Relaxed structures: amorphous Si74K20Zr6 oxide

A learned potential made each cell by melting and quenching, and DFT then relaxed it at 0 K.

A cell of the glass, with its volume free (K8O64Si28Zr2), relaxed in r2SCAN+rVV10:
102
Lattice="11.7096 0 0 0 11.7096 0 0 0 11.7096" pbc="T T T"
O 6.823 2.881 0.073
O 9.456 3.806 0.25
O 0.351 1.359 0.367
O 1.779 6.835 0.395
Si 5.559 8.354 0.354
Si 6.716 1.363 0.602
Si 0.151 6.923 0.642
O 5.21 9.937 0.638
O 8.672 10.406 0.608
O 7.462 5.296 0.89
O 5.196 0.85 0.999
K 8.888 7.838 1.013
O 0.424 10.373 1.135
Si 10.206 4.413 1.581
O 10.762 5.952 1.585
Si 4.89 11.128 1.729
O 7.738 1.096 1.8
O 5.939 7.693 1.775
Si 0.143 1.859 1.908
O 11.425 3.423 1.919
O 0.286 7.925 2.1
O 3.319 11.09 2.121
K 3.959 5.505 2.254
Zr 9.207 11.445 2.304
Si 0.116 9.475 2.463
O 10.662 1.006 2.604
Si 7.529 4.982 2.553
O 1.499 1.682 2.766
O 9.051 4.344 2.751
O 10.342 9.839 2.97
O 6.331 4.142 3.075
O 5.78 11.002 3.068
O 7.662 6.472 3.238
O 2.179 4.235 3.326
Si 6.555 7.63 3.29
O 7.416 8.997 3.44
Si 2.789 10.376 3.494
O 3.616 9.003 3.555
O 1.198 10.051 3.566
Si 2.073 2.792 3.847
K 0.439 5.995 4.015
Si 6.92 10.399 4.066
O 8.198 11.377 4.09
O 3.515 2.174 4.416
K 7.401 2.321 4.432
O 5.433 7.466 4.422
O 2.893 6.674 4.69
Si 3.854 7.888 4.741
O 3.174 11.297 4.773
O 0.984 2.681 5.117
Si 3.804 0.945 5.39
K 10.754 10.841 5.421
O 6.277 10.101 5.511
O 5.389 0.781 5.816
O 3.688 8.731 6.149
Si 0.335 2.459 6.548
O 11.224 5.794 6.458
O 10.587 3.16 6.729
Si 5.924 11.176 6.668
O 3.084 1.169 6.816
K 2.392 5.419 6.779
O 0.481 0.833 6.945
O 9.42 9.792 7.21
Si 10.476 4.737 7.34
Si 3.523 9.519 7.528
O 7.249 11.455 7.54
Si 1.928 0.408 7.638
O 2.166 10.513 7.627
O 4.738 10.633 7.632
O 1.251 3.113 7.743
O 8.861 5.06 7.655
Si 8.229 10.225 8.111
K 10.944 7.939 8.236
O 7.135 9.017 8.445
O 6.604 6.405 8.772
O 3.517 8.544 8.782
O 11.114 4.722 8.853
Si 8.075 5.622 8.945
O 2.061 1.121 9.14
Si 1.117 2.497 9.261
O 1.649 6.246 9.289
Si 7.216 7.787 9.459
O 11.387 1.828 9.608
O 8.72 7.042 9.59
O 8.727 10.64 9.612
Si 0.575 5.167 9.888
O 7.855 4.46 10.024
O 1.423 3.755 10.223
K 4.096 11.373 10.269
O 11.525 10.973 10.442
Zr 2.662 7.623 10.46
Si 11.159 0.809 10.848
O 1.905 9.454 10.784
O 7.037 0.381 11.025
O 6.774 8.264 10.96
Si 8.485 11.348 11.011
O 11.48 5.816 11.091
O 9.596 0.826 11.255
Si 0.425 9.752 11.349
O 4.38 7.504 11.426
O 11.317 8.319 11.393
Si 7.896 4.088 11.586

A cell of the glass, with its volume free (K8O64Si28Zr2), relaxed in r2SCAN+rVV10:
102
Lattice="11.6758 0 0 0 11.6758 0 0 0 11.6758" pbc="T T T"
K 9.408 5.842 0.214
Si 10.706 2.091 0.267
O 6.332 7.108 0.327
O 2.579 1.731 0.357
Si 2.532 3.29 0.795
K 10.932 9.994 0.869
O 10.102 3.312 1.122
O 3.424 11.146 1.198
Si 5.304 2.736 1.296
O 11.296 1.193 1.51
O 3.958 3.57 1.558
O 1.376 3.686 1.825
O 5.256 1.232 1.941
O 6.595 3.492 1.878
K 0.866 6.406 1.93
Si 6.479 7.309 1.932
K 8.18 1.261 2.089
O 7.996 7.606 2.391
O 5.469 8.494 2.38
Si 4.104 0.209 2.483
O 10.631 7.875 2.545
O 5.976 5.942 2.652
Zr 11.456 2.864 2.806
Si 6.596 4.539 3.125
O 3.044 1.095 3.305
Si 9.299 8.028 3.342
O 4.692 10.767 3.449
O 8.155 4.693 3.465
O 10.884 4.767 3.513
Si 5.215 9.279 3.765
O 9.074 9.572 3.85
O 9.75 2.624 4.087
O 5.621 3.818 4.2
Si 9.525 4.219 4.208
O 7.872 0.171 4.274
O 0.879 2.08 4.393
O 4.087 8.469 4.635
O 6.567 9.406 4.625
Si 2.387 1.638 4.677
Si 7.915 10.352 4.697
O 9.191 7.205 4.783
O 3.292 2.909 5.221
K 10.402 0.608 5.541
Si 4.686 3.691 5.502
O 6.905 6.049 5.534
O 2.362 0.38 5.742
O 9.282 4.786 5.748
Si 8.501 6.245 5.852
O 4.473 5.195 6.119
Si 4.029 8.556 6.264
O 8.327 10.246 6.344
O 5.529 2.873 6.615
O 4.157 10.157 6.586
K 1.073 5.898 6.737
Si 5.716 6.132 6.654
O 6.637 0.565 6.831
O 5.281 7.677 6.836
Si 3.161 11.364 6.972
O 2.755 8.009 7.055
O 8.601 6.739 7.397
Si 5.52 1.524 7.478
Si 7.713 11.223 7.474
O 4.071 0.863 7.583
K 8.405 3.143 7.89
O 6.349 5.565 8.029
O 8.944 0.429 8.11
O 2.114 10.772 8.094
K 9.95 8.778 8.488
O 10.665 1.961 8.741
Si 7.747 6.139 8.736
O 6.982 10.457 8.706
O 0.711 7.646 8.759
O 0.943 3.999 8.896
O 1.522 1.458 8.966
O 5.988 1.889 8.978
O 2.78 5.851 9.159
Zr 2.874 7.825 9.17
O 11.356 11.226 9.241
Si 1.268 11.556 9.248
Si 0.364 2.548 9.347
Si 9.945 0.454 9.479
O 8.559 5.07 9.518
O 7.323 7.471 9.574
Si 1.717 4.971 10.004
O 4.743 8.108 9.994
O 9.099 10.737 10.182
Si 7.491 10.642 10.26
Si 5.675 1.295 10.447
Si 0.406 7.493 10.362
O 4.306 0.426 10.516
Si 6.219 8.013 10.64
O 0.572 5.854 10.749
O 1.861 11.185 10.717
O 6.917 0.361 10.889
O 10.729 8.032 10.925
O 1.862 8.111 10.89
O 9.736 1.237 10.952
O 0.225 2.62 10.958
O 2.551 4.158 11.111
O 6.837 9.458 11.119
O 5.578 2.579 11.394
Si 3.035 0.282 11.524

A cell of the glass, with its volume free (K6O63Si27Zr3), relaxed in r2SCAN+rVV10:
99
Lattice="11.57 0 0 0 11.57 0 0 0 11.57" pbc="T T T"
O 6.256 1.025 0.132
Si 6.777 2.68 0.058
O 6.652 7.409 0.133
O 8.372 2.401 0.38
Zr 10.471 2.591 0.426
O 10.265 9.746 0.395
Si 10.929 5.969 0.468
O 4.336 5.975 0.655
O 0.927 6.35 0.896
O 0.873 2.352 1.014
O 10.542 4.54 1.057
O 10.008 7.149 1.136
Si 5.619 6.678 1.167
Si 1.577 7.821 1.273
Si 10.422 8.662 1.556
O 6.491 3.042 1.721
O 2.477 0.407 1.969
O 0.395 8.647 2.033
O 6.62 5.679 2.058
O 5.395 7.928 2.22
Zr 7.733 1.242 2.269
Si 1.593 1.764 2.297
O 9.779 1.608 2.378
O 2.737 7.763 2.387
O 7.859 10.896 2.728
Si 6.417 4.296 2.829
O 2.654 2.85 2.94
O 9.53 8.925 2.877
O 4.091 10.036 2.896
O 4.728 1.201 3.037
Si 4.103 8.396 3.012
Si 3.596 11.535 3.075
O 4.931 4.005 3.436
O 0.561 1.392 3.49
Si 4.115 2.641 3.627
Si 8.961 10.21 3.672
Si 10.565 1.189 3.774
K 8.651 6.615 3.8
O 10.216 11.185 4.033
O 7.612 1.777 4.086
O 7.471 4.311 4.056
K 1.878 5.501 4.188
O 2.941 0.156 4.547
O 4.218 7.817 4.515
O 10.093 2.068 5.025
O 8.385 9.604 5.059
O 3.935 2.479 5.244
Zr 8.449 3.104 5.429
O 9.856 4.821 5.498
Si 3.258 1.106 5.82
O 1.93 7.48 5.884
Si 3.389 8.03 5.922
O 3.469 9.677 6.125
O 6.126 10.09 6.232
Si 7.724 10.102 6.45
O 1.871 1.385 6.543
O 0.655 3.739 6.491
O 4.356 0.442 6.825
Si 10.808 4.516 6.76
K 0.69 9.813 6.769
O 8.203 0.012 6.857
Si 4.68 10.422 6.897
O 7.347 2.394 7.074
O 4.393 7.495 7.139
Si 1.366 2.623 7.509
O 9.807 3.473 7.558
O 8.288 9.133 7.613
O 11.174 5.681 7.806
Si 7.804 1.124 7.978
K 5.07 3.344 8.176
O 0.134 1.835 8.286
O 4.714 9.843 8.394
O 2.484 3.154 8.474
O 10.428 7.973 8.526
Si 4.673 8.211 8.574
Si 10.308 2.487 8.775
O 9.107 1.426 8.882
Si 9.254 8.989 8.908
Si 11.272 6.692 9.044
O 6.779 0.472 9.106
O 1.704 9.792 9.123
O 6.103 7.773 9.165
O 1.207 7.132 9.375
O 9.956 10.372 9.392
O 3.57 7.848 9.668
Si 2.06 8.463 9.858
O 10.555 3.269 10.141
O 8.387 8.462 10.15
K 1.806 0.534 10.284
O 10.708 6.077 10.431
O 6.172 3.504 10.484
K 2.845 5.007 10.5
Si 6.808 8.405 10.485
O 6.251 9.951 10.747
Si 6.868 11.455 10.651
Si 9.906 10.949 10.928
O 10.808 0.66 11.183
O 8.359 11.319 11.248
O 1.954 8.592 11.496

A cell of the glass, with its volume free (K8O64Si28Zr2), relaxed in r2SCAN+rVV10:
102
Lattice="11.5316 0 0 0 11.5316 0 0 0 11.5316" pbc="T T T"
O 0.902 3.918 0.066
Si 3.961 4.79 0.076
Si 5.344 2.179 0.534
O 5.182 3.839 0.634
K 1.619 8.668 0.629
O 2.356 1.877 0.668
O 6.961 2.027 0.793
Si 9.534 9.801 0.768
O 9.857 11.326 0.838
Si 4.461 9.922 0.93
O 5.929 10.624 1.027
O 2.873 5.091 1.23
O 10.638 8.728 1.318
O 3.284 10.989 1.425
Si 1.145 4.796 1.47
O 0.765 6.416 1.554
Zr 10.262 6.721 1.643
O 8.187 9.388 1.69
Si 3.133 1.039 1.775
O 10.908 4.59 1.821
O 4.602 1.705 1.973
O 9.141 2.569 1.975
O 8.599 5.335 1.962
O 4.428 8.674 1.984
Si 7.734 1.795 2.178
Si 7.018 10.366 2.22
Si 9.506 4.094 2.434
O 7.726 0.245 2.632
O 1.496 3.843 2.813
O 2.211 1.239 3.121
K 4.837 4.43 3.425
O 6.988 2.53 3.469
O 6.225 9.779 3.5
O 10.083 7.289 3.638
Si 4.917 8.748 3.569
K 10.409 10.852 3.675
Si 1.467 2.56 3.752
O 5.615 7.29 3.952
O 9.652 3.986 4.063
O 11.507 2.078 4.237
O 3.731 9.114 4.514
O 8.984 1.529 4.847
K 1.474 7.922 4.777
Si 7.392 1.963 4.947
Si 10.141 2.69 4.878
O 2.338 2.939 5.065
O 7.919 6.602 5.09
Si 9.448 7.125 5.093
K 2.997 11.389 5.311
Si 6.38 7.004 5.358
O 6.459 0.77 5.475
O 0.601 10.286 5.668
O 7.288 3.204 6.003
O 5.651 5.687 5.962
O 10.381 6.117 5.957
O 9.46 8.526 5.956
O 1.192 5.043 6.214
O 10.332 3.098 6.409
Si 2.213 3.781 6.441
O 6.275 8.273 6.352
O 3.661 4.32 6.804
Si 5.655 0.742 6.939
O 4.239 1.382 6.967
Si 11.511 5.767 7.029
Si 0.433 10.454 7.216
Si 4.931 5.158 7.326
O 5.535 10.688 7.342
Si 9.308 9.05 7.484
O 1.5 2.917 7.574
Si 7.088 3.099 7.62
O 0.625 7.107 7.644
Si 6.375 9.325 7.586
O 7.917 9.839 7.686
O 0.846 0.406 7.775
O 10.459 10.142 7.793
O 6.752 1.542 7.951
Si 10.065 3.459 7.955
O 5.992 4.175 8.104
O 1.446 9.507 8.127
O 10.832 4.864 8.207
O 4.519 6.36 8.26
O 8.495 3.504 8.365
Si 0.766 1.828 8.482
O 9.349 7.822 8.576
O 10.751 2.259 8.797
Si 1.115 8.086 8.843
O 5.882 8.661 8.954
K 3.545 11.501 9.256
O 2.42 7.601 9.613
Zr 4.394 7.619 9.818
O 1.537 1.841 9.883
O 11.494 8.22 9.973
K 8.399 0.414 10.101
Si 9.877 7.972 10.134
O 3.211 3.872 10.468
O 9.19 9.323 10.734
O 4.854 1.421 10.808
Si 2.007 2.901 11.007
K 7.457 5.082 11.043
O 4.081 9.334 11.029
O 4.727 6.125 11.098
O 9.604 6.745 11.143

A cell of the glass, with its volume free (K8O64Si28Zr2), relaxed in r2SCAN+rVV10:
102
Lattice="11.9716 0 0 0 11.9716 0 0 0 11.9716" pbc="T T T"
O 9.519 2.333 0.015
Si 1.643 6.747 0.054
O 7.709 9.815 0.292
O 10.363 9.277 0.39
O 3.431 3.082 0.638
Si 9.236 10.351 0.575
O 0.175 6.448 0.714
O 3.983 11.246 0.745
Si 6.937 8.492 0.816
K 0.82 9.977 1.046
O 7.326 3.292 1.094
O 2.496 7.661 1.103
O 1.184 1.828 1.179
O 5.741 1.204 1.28
K 5.532 5.659 1.649
O 5.565 8.692 1.597
O 8.023 7.654 1.736
Si 4.652 0.179 1.921
Si 2.609 2.336 1.858
Si 6.69 2.219 2.134
O 9.141 10.998 2.111
Si 11.766 6.45 2.309
O 3.412 1.1 2.47
O 10.195 6.54 2.498
K 10.605 1.662 2.725
Si 2.368 7.562 2.734
O 7.733 1.394 3.026
O 2.296 3.384 3.021
O 0.304 5.055 3.006
O 0.73 7.616 3.002
Si 9.084 7.651 2.972
O 11.693 11.076 2.99
O 5.702 3.093 3.132
O 2.796 6.002 3.058
O 5.341 11.299 3.09
Si 10.258 10.54 3.279
O 10.01 8.907 3.415
O 3.184 8.684 3.477
Si 1.808 4.811 3.572
Zr 5.275 9.131 3.596
O 7.245 9.595 3.733
Zr 7.578 11.496 3.987
O 5.754 7.211 4.074
O 8.425 7.071 4.343
O 6.925 4.947 4.444
Si 5.872 3.741 4.614
O 9.507 11.222 4.57
Si 6.969 6.525 4.854
O 4.435 4.277 5.138
O 1.855 4.772 5.186
O 5.047 9.659 5.581
O 6.511 2.722 5.695
O 6.925 11.521 5.867
O 2.748 2.415 5.979
Si 3.054 3.997 5.964
K 2.517 9.597 6.05
K 9.771 8.944 6.173
O 6.922 6.629 6.47
Si 6.134 10.291 6.574
O 4.814 1.119 6.891
Si 3.168 1.257 7.094
Si 6.015 2.154 7.125
O 7.245 9.174 7.058
O 2.31 11.941 7.058
O 3.174 4.546 7.5
Si 7.375 7.663 7.684
O 7.364 1.74 7.926
O 5.414 10.757 7.952
O 5.419 3.371 8.079
O 8.829 7.364 8.203
O 3.107 2.117 8.528
O 2.269 8.876 8.476
Si 3.872 3.541 8.589
K 7.796 4.784 8.666
O 6.235 7.379 8.843
K 0.853 11.101 8.88
Si 7.753 1.32 9.441
Si 5.709 11.022 9.495
O 9.389 1.215 9.554
O 7.052 11.878 9.747
Si 2.668 8.498 9.929
O 3.845 4.086 10.113
Si 5.656 8.017 10.206
O 4.448 11.81 10.151
O 4.07 7.689 10.287
O 5.839 9.617 10.252
O 7.335 2.455 10.523
O 1.498 7.568 10.664
O 1.516 2.998 10.841
K 9.669 7.093 10.94
O 2.7 9.877 10.887
O 11.633 1.097 11.012
Si 10.005 1.089 11.065
O 8.546 4.75 11.148
O 2.114 0.38 11.166
Si 3.369 11.301 11.228
Si 2.801 3.881 11.325
Si 1.105 1.585 11.528
O 6.543 7.51 11.495
O 9.481 11.672 11.622
Si 8.198 3.325 11.667
O 2.387 5.33 11.856

A cell of the glass, with its volume free (K8O64Si28Zr2), relaxed in r2SCAN+rVV10:
102
Lattice="11.8302 0 0 0 11.8302 0 0 0 11.8302" pbc="T T T"
Si 0.921 10.201 0.023
O 6.752 1.993 0.258
O 2.283 6.94 0.285
O 9.249 9.47 0.579
O 2.14 10.995 0.831
O 10.012 4.872 0.989
O 0.083 9.274 1.124
K 4.799 6.451 1.39
Si 10.375 9.644 1.642
O 8.559 0.947 1.697
Si 7.393 2.094 1.71
K 0.476 6.573 1.962
O 7.959 6.079 2.144
O 8.115 3.44 2.162
O 10.566 11.168 2.23
Si 2.627 11.611 2.229
O 4.261 11.779 2.154
Si 8.92 4.853 2.25
O 2.006 1.238 2.477
Si 9.796 0.659 2.703
O 6.168 1.813 2.731
O 10.899 1.827 2.726
O 10.112 8.794 3.086
Si 5.251 0.613 3.26
O 5.363 8.179 3.277
O 2.248 10.577 3.431
O 0.649 4.244 3.458
Zr 0.754 2.219 3.634
O 9.875 4.81 3.62
O 6.254 11.303 3.82
O 9.134 0.489 4.175
K 7.716 7.47 4.164
O 0.537 8.687 4.309
O 4.326 1.169 4.48
Si 11.209 4.444 4.481
Si 10.789 8.959 4.55
Si 1.945 9.461 4.555
Si 4.751 8.322 4.705
O 3.108 8.389 4.705
O 1.191 1.009 5.262
O 11.304 3.009 5.267
O 10.507 10.387 5.308
Si 6.348 10.825 5.369
Si 9.237 11.399 5.482
O 11.456 5.623 5.585
O 10.145 7.865 5.572
O 5.327 9.616 5.585
O 5.152 7.113 5.719
O 7.912 10.463 5.666
O 1.717 10.219 5.974
Si 4.577 1.114 6.094
O 5.939 0.256 6.327
Si 1.796 11.778 6.347
O 8.235 3.059 6.439
O 8.967 5.692 6.435
Si 10.369 6.487 6.408
O 6.472 5.086 6.491
O 3.326 0.313 6.749
O 4.665 2.591 6.697
O 2.087 3.263 6.687
O 9.398 0.569 6.753
O 3.886 5.122 6.837
Si 5.21 6.04 6.895
Si 7.907 4.578 6.962
Zr 0.436 2.253 7.162
Si 3.533 3.619 7.284
Si 9.107 2.044 7.396
O 0.835 0.259 7.6
O 10.466 2.784 7.798
O 10.841 6.865 7.918
O 5.385 6.663 8.371
O 7.987 4.514 8.581
K 0.093 9.754 8.648
O 8.35 1.864 8.837
O 3.61 3.456 8.886
O 0.434 4.885 8.948
O 1.008 2.375 9.124
Si 11.436 6.223 9.303
Si 7.818 3.238 9.574
O 3.161 7.399 9.586
O 6.277 2.962 9.856
Si 4.696 6.854 9.862
K 2.576 0.476 9.974
Si 0.798 3.676 10.005
O 0.544 7.326 9.986
O 10.228 5.796 10.337
Si 3.653 3.985 10.422
O 5.174 0.479 10.527
O 4.493 5.345 10.529
Si 2.021 7.641 10.742
Si 5.577 1.926 10.948
O 8.737 3.613 10.866
O 2.091 4.113 10.873
O 5.557 7.717 10.857
O 1.868 9.28 10.863
K 9.356 0.023 11.044
O 11.383 3.529 11.042
O 0.026 11.13 10.955
Si 10.074 4.441 11.271
O 4.275 2.845 11.393
K 8.03 7.368 11.647
K 4.908 10.047 11.794
